Relaxed structures from a DFT study of COS adsorbed on hydroxylated monoclinic HfO2(-111), with 2.3 terminal OH and 2.3 bridging OH per nm²

They can include metastable forms and reference structures, such as a clean host or a free molecule. Learned potentials proposed many of the starting structures, and made any amorphous part.

A slab (CH12Hf36O79S), relaxed in r2SCAN+rVV10 with the first 45 atoms held:
129
Lattice="11.8704 0 0 -4.9449 11.0328 0 0 0 28" pbc="T T F"
H 5.751 0.775 5.004
H 0.148 4.439 5
H 6.411 8.122 5.001
O 6.536 0.742 5.556
O 0.933 4.409 5.553
O 7.196 8.091 5.554
H 7.313 2.317 5.789
H 1.708 5.995 5.787
H -3.897 9.674 5.787
O 7.827 3.063 6.194
O 2.221 6.74 6.193
O -3.384 10.418 6.194
O 10.59 0.437 6.717
O 4.985 4.115 6.717
O -0.62 7.793 6.717
O 4.18 0.523 6.891
O -1.425 4.201 6.891
O 4.84 7.878 6.891
O 1.743 1.992 7.309
Hf 9.5 2.307 7.263
O 8.008 5.67 7.308
Hf 3.895 5.984 7.263
O 2.403 9.348 7.307
Hf -1.71 9.662 7.263
Hf 6.26 0.164 7.485
O 8.253 0.694 7.528
Hf 3.756 2.563 7.468
Hf 0.655 3.841 7.484
O 2.648 4.372 7.528
Hf -1.849 6.241 7.467
Hf 6.92 7.519 7.484
O -2.957 8.05 7.527
Hf 4.416 9.918 7.467
Hf 0.508 0.409 7.787
Hf 6.774 4.087 7.787
Hf 1.168 7.764 7.787
O 5.817 2.115 8.188
O 0.213 5.793 8.187
O 6.478 9.47 8.187
O -0.555 2.245 8.378
O 5.71 5.923 8.378
O 0.104 9.6 8.378
O 8.502 3.201 8.729
O 2.897 6.879 8.728
O -2.708 10.556 8.728
O 3.705 2.769 9.431
O -1.918 6.429 9.441
O 4.361 10.12 9.432
O 6.617 0.159 9.793
O 0.999 3.828 9.786
O 7.274 7.499 9.79
O 0.202 0.292 9.94
O 6.468 3.976 9.931
O 0.866 7.652 9.94
Hf 5.493 1.985 10.299
Hf -0.13 5.665 10.32
Hf 6.155 9.324 10.294
Hf 5.987 5.955 10.525
Hf 0.396 9.633 10.542
O 4.229 0.415 10.612
Hf -0.259 2.271 10.552
O 4.879 7.766 10.623
O 9.628 1.685 10.681
O -1.374 4.084 10.651
O 4.008 5.359 10.66
O -1.58 9.035 10.666
Hf -2.695 10.845 10.743
Hf 8.524 3.497 10.755
Hf 2.897 7.165 10.754
Hf 8.365 0.12 10.983
Hf 2.746 3.795 10.975
Hf -2.828 7.467 11.005
O 1.787 1.795 11.319
O 2.436 9.148 11.345
O 8.005 5.464 11.356
O 7.255 1.977 11.513
O 1.614 5.618 11.518
O -3.966 9.296 11.506
O 4.542 3.016 11.841
O 5.207 10.356 11.836
O -1.047 6.698 11.878
O -0.268 2.442 12.593
O 5.938 6.177 12.572
O 0.386 9.892 12.566
O 3.162 7.191 12.921
O -2.404 10.886 12.899
O 8.831 3.593 13.008
O 2.397 3.643 13.069
O -3.182 7.309 13.094
O 3.071 11.005 13.074
Hf 1.495 1.644 13.483
Hf 7.628 5.375 13.473
Hf 2.131 9.046 13.494
O 5.61 1.404 13.703
O 6.239 8.709 13.705
Hf 7.594 1.932 13.807
Hf 4.475 3.219 13.803
O -0.133 5.06 13.821
Hf 1.919 5.57 13.813
Hf -3.638 9.273 13.797
Hf 5.154 10.531 13.797
Hf -1.089 7.012 13.906
O 0.244 0.053 14.003
O 6.481 3.777 13.991
Hf 4.954 7.141 14.042
O 0.901 7.458 13.996
Hf -0.588 10.856 14.02
Hf -1.226 3.324 14.116
O 9.657 1.488 14.374
O 4.02 5.241 14.387
O -1.552 8.988 14.357
O 3.289 1.657 14.559
O 3.913 9.002 14.573
O 9.364 5.498 14.766
O 0.514 2.611 15.075
O 6.629 6.389 15.085
O 1.074 10.079 15.083
H 0.974 3.363 15.534
H 7.16 7.156 15.462
H 1.588 10.812 15.508
O 7.29 1.382 15.726
O 1.703 4.931 15.712
O 7.974 8.597 15.687
C -1.879 5.229 15.951
O -1.746 4.006 16.195
H -3.112 8.402 16.216
H 8.044 1.402 16.323
H 2.472 4.928 16.288
S -1.19 6.577 16.685

A slab (CH12Hf36O79S), relaxed in r2SCAN+rVV10 with the first 45 atoms held:
129
Lattice="11.8704 0 0 -4.9449 11.0328 0 0 0 28" pbc="T T F"
H 5.751 0.775 5.004
H 0.148 4.439 5
H 6.411 8.122 5.001
O 6.536 0.742 5.556
O 0.933 4.409 5.553
O 7.196 8.091 5.554
H 7.313 2.317 5.789
H 1.708 5.995 5.787
H -3.897 9.674 5.787
O 7.827 3.063 6.194
O 2.221 6.74 6.193
O -3.384 10.418 6.194
O 10.59 0.437 6.717
O 4.985 4.115 6.717
O -0.62 7.793 6.717
O 4.18 0.523 6.891
O -1.425 4.201 6.891
O 4.84 7.878 6.891
O 1.743 1.992 7.309
Hf 9.5 2.307 7.263
O 8.008 5.67 7.308
Hf 3.895 5.984 7.263
O 2.403 9.348 7.307
Hf -1.71 9.662 7.263
Hf 6.26 0.164 7.485
O 8.253 0.694 7.528
Hf 3.756 2.563 7.468
Hf 0.655 3.841 7.484
O 2.648 4.372 7.528
Hf -1.849 6.241 7.467
Hf 6.92 7.519 7.484
O -2.957 8.05 7.527
Hf 4.416 9.918 7.467
Hf 0.508 0.409 7.787
Hf 6.774 4.087 7.787
Hf 1.168 7.764 7.787
O 5.817 2.115 8.188
O 0.213 5.793 8.187
O 6.478 9.47 8.187
O -0.555 2.245 8.378
O 5.71 5.923 8.378
O 0.104 9.6 8.378
O 8.502 3.201 8.729
O 2.897 6.879 8.728
O -2.708 10.556 8.728
O 3.698 2.767 9.434
O -1.905 6.449 9.438
O 4.361 10.121 9.434
O 6.613 0.147 9.784
O 1.006 3.829 9.789
O 7.279 7.503 9.792
O 0.206 0.297 9.94
O 6.471 3.977 9.939
O 0.865 7.654 9.94
Hf 5.491 1.976 10.295
Hf -0.121 5.661 10.308
Hf 6.155 9.33 10.297
Hf -0.267 2.278 10.545
Hf 6 5.956 10.545
Hf 0.392 9.632 10.545
O 4.223 0.414 10.614
O -1.383 4.09 10.619
O 4.886 7.769 10.613
O 9.626 1.68 10.676
O 4.021 5.359 10.676
Hf 2.908 7.173 10.75
O -1.583 9.037 10.684
Hf 8.51 3.493 10.753
Hf -2.7 10.85 10.751
Hf 8.362 0.118 10.983
Hf 2.755 3.796 10.982
Hf -2.84 7.468 11.004
O 1.768 1.796 11.353
O 8.035 5.47 11.361
O 2.433 9.15 11.352
O 7.234 1.946 11.501
O 1.632 5.63 11.508
O -3.972 9.303 11.512
O 4.549 3.006 11.846
O 5.212 10.359 11.849
O -1.057 6.674 11.872
O -0.279 2.538 12.577
O 5.984 6.217 12.576
O 0.39 9.905 12.572
O 8.797 3.509 12.915
O 3.207 7.206 12.917
O -2.413 10.892 12.918
O 2.422 3.659 13.081
O -3.181 7.332 13.105
O 3.088 11.015 13.083
Hf 1.468 1.685 13.51
Hf 7.731 5.351 13.51
Hf 2.134 9.04 13.504
O 5.595 1.396 13.742
Hf 7.588 1.924 13.803
Hf 4.493 3.213 13.808
O -0.01 5.072 13.767
Hf 1.985 5.608 13.788
O 6.254 8.75 13.752
Hf -3.62 9.287 13.805
Hf 5.154 10.567 13.812
Hf -1.122 6.884 13.866
O 0.24 0.098 14.008
Hf -1.265 3.466 14.037
O 6.504 3.77 14.008
Hf 5.007 7.146 14.037
O 0.912 7.456 13.98
Hf -0.603 10.829 14.026
O 9.663 1.567 14.413
O 4.055 5.246 14.404
O -1.549 8.947 14.39
O 3.261 1.669 14.574
O -2.361 5.307 14.563
O 3.919 9.021 14.58
O 0.417 2.714 15.103
O 6.68 6.388 15.102
O 1.07 10.066 15.098
H 0.932 3.463 15.499
H 7.2 7.136 15.498
H 1.587 10.816 15.498
O 7.304 1.327 15.732
O 1.716 5.034 15.733
O -3.893 8.684 15.733
H 2.532 4.973 16.237
H 8.1 1.288 16.269
O -0.658 6.902 16.312
H -3.095 8.625 16.265
C 0.268 7.284 16.914
S 1.453 7.814 17.748

A slab (CH12Hf36O79S), relaxed in r2SCAN+rVV10 with the first 45 atoms held:
129
Lattice="11.8704 0 0 -4.9449 11.0328 0 0 0 28" pbc="T T F"
H 5.751 0.775 5.004
H 0.148 4.439 5
H 6.411 8.122 5.001
O 6.536 0.742 5.556
O 0.933 4.409 5.553
O 7.196 8.091 5.554
H 7.313 2.317 5.789
H 1.708 5.995 5.787
H -3.897 9.674 5.787
O 7.827 3.063 6.194
O 2.221 6.74 6.193
O -3.384 10.418 6.194
O 10.59 0.437 6.717
O 4.985 4.115 6.717
O -0.62 7.793 6.717
O 4.18 0.523 6.891
O -1.425 4.201 6.891
O 4.84 7.878 6.891
O 1.743 1.992 7.309
Hf 9.5 2.307 7.263
O 8.008 5.67 7.308
Hf 3.895 5.984 7.263
O 2.403 9.348 7.307
Hf -1.71 9.662 7.263
Hf 6.26 0.164 7.485
O 8.253 0.694 7.528
Hf 3.756 2.563 7.468
Hf 0.655 3.841 7.484
O 2.648 4.372 7.528
Hf -1.849 6.241 7.467
Hf 6.92 7.519 7.484
O -2.957 8.05 7.527
Hf 4.416 9.918 7.467
Hf 0.508 0.409 7.787
Hf 6.774 4.087 7.787
Hf 1.168 7.764 7.787
O 5.817 2.115 8.188
O 0.213 5.793 8.187
O 6.478 9.47 8.187
O -0.555 2.245 8.378
O 5.71 5.923 8.378
O 0.104 9.6 8.378
O 8.502 3.201 8.729
O 2.897 6.879 8.728
O -2.708 10.556 8.728
O 3.698 2.767 9.435
O -1.905 6.448 9.437
O 4.36 10.123 9.434
O 6.614 0.147 9.785
O 1.007 3.828 9.788
O 7.277 7.503 9.79
O 0.205 0.299 9.939
O 6.471 3.977 9.939
O 0.866 7.654 9.94
Hf 5.491 1.977 10.295
Hf -0.118 5.657 10.302
Hf 6.153 9.332 10.296
Hf -0.268 2.279 10.549
Hf 5.998 5.955 10.544
Hf 0.394 9.632 10.546
O 4.224 0.414 10.615
O -1.382 4.09 10.613
O 4.884 7.769 10.613
O 9.627 1.68 10.679
O 4.019 5.36 10.676
O -1.582 9.036 10.684
Hf 8.512 3.493 10.754
Hf 2.906 7.172 10.752
Hf -2.699 10.851 10.751
Hf 8.361 0.118 10.985
Hf 2.754 3.797 10.985
Hf -2.844 7.471 10.995
O 1.767 1.796 11.352
O 8.036 5.469 11.358
O 2.433 9.149 11.355
O 7.235 1.948 11.502
O 1.628 5.628 11.511
O -3.972 9.306 11.506
O 4.55 3.007 11.846
O 5.21 10.36 11.847
O -1.056 6.67 11.863
O -0.279 2.551 12.583
O 5.984 6.217 12.574
O 0.39 9.902 12.574
O 8.806 3.511 12.922
O 3.204 7.203 12.921
O -2.406 10.886 12.917
O 2.425 3.661 13.083
O -3.18 7.34 13.091
O 3.089 11.016 13.085
Hf 1.473 1.683 13.507
Hf 7.731 5.354 13.506
Hf 2.134 9.038 13.508
O 5.599 1.395 13.74
O 6.255 8.749 13.742
Hf 7.593 1.925 13.807
Hf 4.496 3.213 13.808
O -0.01 5.075 13.805
Hf 1.987 5.604 13.805
Hf -1.117 6.894 13.841
Hf -3.62 9.287 13.801
Hf 5.155 10.566 13.811
O 0.242 0.096 13.996
O 6.508 3.771 14.004
Hf 5.008 7.146 14.037
O 0.909 7.455 13.979
Hf -0.598 10.831 14.028
Hf -1.261 3.458 14.06
O 9.667 1.564 14.418
O 4.063 5.246 14.403
O -1.547 8.943 14.396
O 3.267 1.667 14.57
O -2.362 5.329 14.554
O 3.923 9.019 14.576
O 0.44 2.691 15.093
O 6.684 6.39 15.098
O 1.07 10.063 15.105
H 0.953 3.428 15.51
H 7.2 7.144 15.492
H 1.588 10.812 15.505
O 7.304 1.334 15.733
O 1.742 5.007 15.744
O 7.965 8.686 15.727
H 2.56 4.956 16.247
H 8.091 1.299 16.282
H -3.119 8.625 16.277
S -0.636 7.11 16.883
C -0.882 5.57 16.991
O -1.074 4.431 17.053

A slab (CH12Hf36O79S), relaxed in r2SCAN+rVV10 with the first 45 atoms held:
129
Lattice="11.8704 0 0 -4.9449 11.0328 0 0 0 28" pbc="T T F"
H 5.751 0.775 5.004
H 0.148 4.439 5
H 6.411 8.122 5.001
O 6.536 0.742 5.556
O 0.933 4.409 5.553
O 7.196 8.091 5.554
H 7.313 2.317 5.789
H 1.708 5.995 5.787
H -3.897 9.674 5.787
O 7.827 3.063 6.194
O 2.221 6.74 6.193
O -3.384 10.418 6.194
O 10.59 0.437 6.717
O 4.985 4.115 6.717
O -0.62 7.793 6.717
O 4.18 0.523 6.891
O -1.425 4.201 6.891
O 4.84 7.878 6.891
O 1.743 1.992 7.309
Hf 9.5 2.307 7.263
O 8.008 5.67 7.308
Hf 3.895 5.984 7.263
O 2.403 9.348 7.307
Hf -1.71 9.662 7.263
Hf 6.26 0.164 7.485
O 8.253 0.694 7.528
Hf 3.756 2.563 7.468
Hf 0.655 3.841 7.484
O 2.648 4.372 7.528
Hf -1.849 6.241 7.467
Hf 6.92 7.519 7.484
O -2.957 8.05 7.527
Hf 4.416 9.918 7.467
Hf 0.508 0.409 7.787
Hf 6.774 4.087 7.787
Hf 1.168 7.764 7.787
O 5.817 2.115 8.188
O 0.213 5.793 8.187
O 6.478 9.47 8.187
O -0.555 2.245 8.378
O 5.71 5.923 8.378
O 0.104 9.6 8.378
O 8.502 3.201 8.729
O 2.897 6.879 8.728
O -2.708 10.556 8.728
O 3.7 2.768 9.435
O -1.907 6.445 9.434
O 4.36 10.125 9.437
O 6.616 0.147 9.79
O 1.008 3.825 9.785
O 7.273 7.506 9.788
O 0.206 0.299 9.94
O 6.47 3.977 9.939
O 0.865 7.655 9.938
Hf 5.492 1.977 10.297
Hf -0.114 5.654 10.295
Hf 6.148 9.335 10.301
Hf -0.267 2.277 10.546
Hf 5.997 5.957 10.549
Hf 0.393 9.633 10.544
O 4.224 0.414 10.613
O -1.381 4.091 10.615
O 4.883 7.768 10.613
O 9.628 1.681 10.684
O 4.022 5.358 10.678
O -1.586 9.037 10.676
Hf 8.511 3.496 10.751
Hf 2.907 7.17 10.753
Hf -2.699 10.849 10.752
Hf 8.367 0.116 10.995
Hf 2.756 3.796 10.985
Hf -2.851 7.475 10.984
O 1.773 1.794 11.355
O 8.032 5.474 11.352
O 2.43 9.147 11.358
O 7.238 1.951 11.506
O 1.63 5.626 11.502
O -3.977 9.305 11.511
O 4.55 3.006 11.848
O -1.056 6.684 11.845
O 5.209 10.348 11.863
O -0.27 2.547 12.574
O 5.986 6.229 12.583
O 0.379 9.894 12.573
O 8.804 3.531 12.917
O 3.201 7.189 12.922
O -2.401 10.88 12.921
O 2.428 3.661 13.085
O -3.18 7.339 13.082
O 3.085 11.018 13.091
Hf 1.474 1.683 13.508
Hf 7.738 5.361 13.507
Hf 2.126 9.032 13.505
O 5.595 1.393 13.742
O -0.006 5.072 13.74
Hf 7.59 1.932 13.802
Hf 4.495 3.211 13.812
Hf 1.987 5.603 13.806
Hf -1.109 6.891 13.808
O 6.255 8.753 13.805
Hf -3.619 9.282 13.805
Hf 5.147 10.572 13.841
O 0.248 0.1 13.98
Hf -1.259 3.475 14.028
O 6.506 3.774 13.995
O 0.902 7.449 14.004
Hf -0.597 10.824 14.036
Hf 5.004 7.136 14.06
O 9.663 1.587 14.396
O 4.061 5.242 14.418
O -1.542 8.923 14.403
O 3.262 1.664 14.576
O -2.338 5.344 14.57
O 3.903 9.006 14.553
O 0.41 2.708 15.105
O 6.704 6.368 15.094
O 1.079 10.067 15.097
H 0.927 3.457 15.505
H 7.218 7.105 15.51
H 1.595 10.82 15.492
O 7.304 1.333 15.728
O 1.698 5.013 15.733
O -3.863 8.685 15.744
H -3.046 8.634 16.248
H 8.09 1.273 16.277
H 2.486 4.978 16.282
S 5.622 10.784 16.882
C 5.371 9.244 16.989
O 5.175 8.106 17.051

A slab (CH12Hf36O79S), relaxed in r2SCAN+rVV10 with the first 45 atoms held:
129
Lattice="11.8704 0 0 -4.9449 11.0328 0 0 0 28" pbc="T T F"
H 5.751 0.775 5.004
H 0.148 4.439 5
H 6.411 8.122 5.001
O 6.536 0.742 5.556
O 0.933 4.409 5.553
O 7.196 8.091 5.554
H 7.313 2.317 5.789
H 1.708 5.995 5.787
H -3.897 9.674 5.787
O 7.827 3.063 6.194
O 2.221 6.74 6.193
O -3.384 10.418 6.194
O 10.59 0.437 6.717
O 4.985 4.115 6.717
O -0.62 7.793 6.717
O 4.18 0.523 6.891
O -1.425 4.201 6.891
O 4.84 7.878 6.891
O 1.743 1.992 7.309
Hf 9.5 2.307 7.263
O 8.008 5.67 7.308
Hf 3.895 5.984 7.263
O 2.403 9.348 7.307
Hf -1.71 9.662 7.263
Hf 6.26 0.164 7.485
O 8.253 0.694 7.528
Hf 3.756 2.563 7.468
Hf 0.655 3.841 7.484
O 2.648 4.372 7.528
Hf -1.849 6.241 7.467
Hf 6.92 7.519 7.484
O -2.957 8.05 7.527
Hf 4.416 9.918 7.467
Hf 0.508 0.409 7.787
Hf 6.774 4.087 7.787
Hf 1.168 7.764 7.787
O 5.817 2.115 8.188
O 0.213 5.793 8.187
O 6.478 9.47 8.187
O -0.555 2.245 8.378
O 5.71 5.923 8.378
O 0.104 9.6 8.378
O 8.502 3.201 8.729
O 2.897 6.879 8.728
O -2.708 10.556 8.728
O 3.703 2.766 9.44
O -1.906 6.443 9.429
O 4.354 10.117 9.432
O 6.617 0.16 9.797
O 1.009 3.821 9.795
O 7.272 7.503 9.78
O 0.201 0.305 9.942
O 6.473 3.971 9.944
O 0.863 7.653 9.935
Hf 5.488 1.98 10.296
Hf -0.109 5.654 10.292
Hf 6.155 9.328 10.288
Hf 5.999 5.953 10.548
Hf 0.39 9.632 10.546
O 4.226 0.415 10.612
Hf -0.275 2.282 10.585
O -1.383 4.092 10.6
O 4.886 7.761 10.614
O 9.614 1.682 10.691
Hf 8.523 3.511 10.747
O 4.025 5.346 10.684
O -1.581 9.044 10.68
Hf 2.908 7.16 10.752
Hf -2.704 10.858 10.752
Hf 8.363 0.105 10.985
Hf 2.751 3.79 10.996
Hf -2.849 7.481 10.974
O 8.037 5.481 11.349
O 2.426 9.134 11.348
O 1.765 1.797 11.362
O 7.24 1.961 11.546
O 1.63 5.624 11.505
O -3.976 9.317 11.488
O -1.048 6.687 11.83
O 5.196 10.34 11.832
O 4.554 2.974 11.866
O -0.286 2.558 12.612
O 5.988 6.206 12.578
O 0.389 9.911 12.581
O 8.825 3.563 12.923
O 3.204 7.187 12.921
O -2.403 10.883 12.919
O 2.431 3.66 13.09
O -3.179 7.367 13.053
O 3.045 10.985 13.081
Hf 1.445 1.69 13.516
Hf 7.746 5.38 13.516
Hf 2.143 9.019 13.5
Hf 7.636 1.954 13.712
O 6.263 8.725 13.73
Hf 4.504 3.209 13.826
O -0.014 5.066 13.782
Hf 1.977 5.589 13.822
Hf -1.097 6.92 13.787
Hf -3.619 9.285 13.803
Hf 5.154 10.54 13.79
O 5.648 1.396 13.876
O 0.239 0.082 13.999
O 6.526 3.766 13.984
Hf 5.009 7.133 14.041
O 0.914 7.446 13.994
Hf -0.603 10.827 14.039
O 9.66 1.495 14.231
Hf -1.3 3.49 14.153
O 4.07 5.231 14.417
O -1.542 8.944 14.413
O -2.328 5.447 14.526
O 3.268 1.66 14.563
O 3.92 9.002 14.576
O 0.432 2.696 15.117
O 6.686 6.388 15.103
O 1.062 10.003 15.118
H 0.941 3.431 15.544
H 7.203 7.137 15.506
H 1.587 10.639 15.629
O 7.969 8.681 15.726
O 7.515 1.392 15.847
O 1.722 5.016 15.754
H 2.52 4.984 16.288
H -3.112 8.634 16.271
S 9.062 3.432 16.513
C 8.18 1.986 16.728
O 8.094 1.453 17.949
H 8.657 1.976 18.535
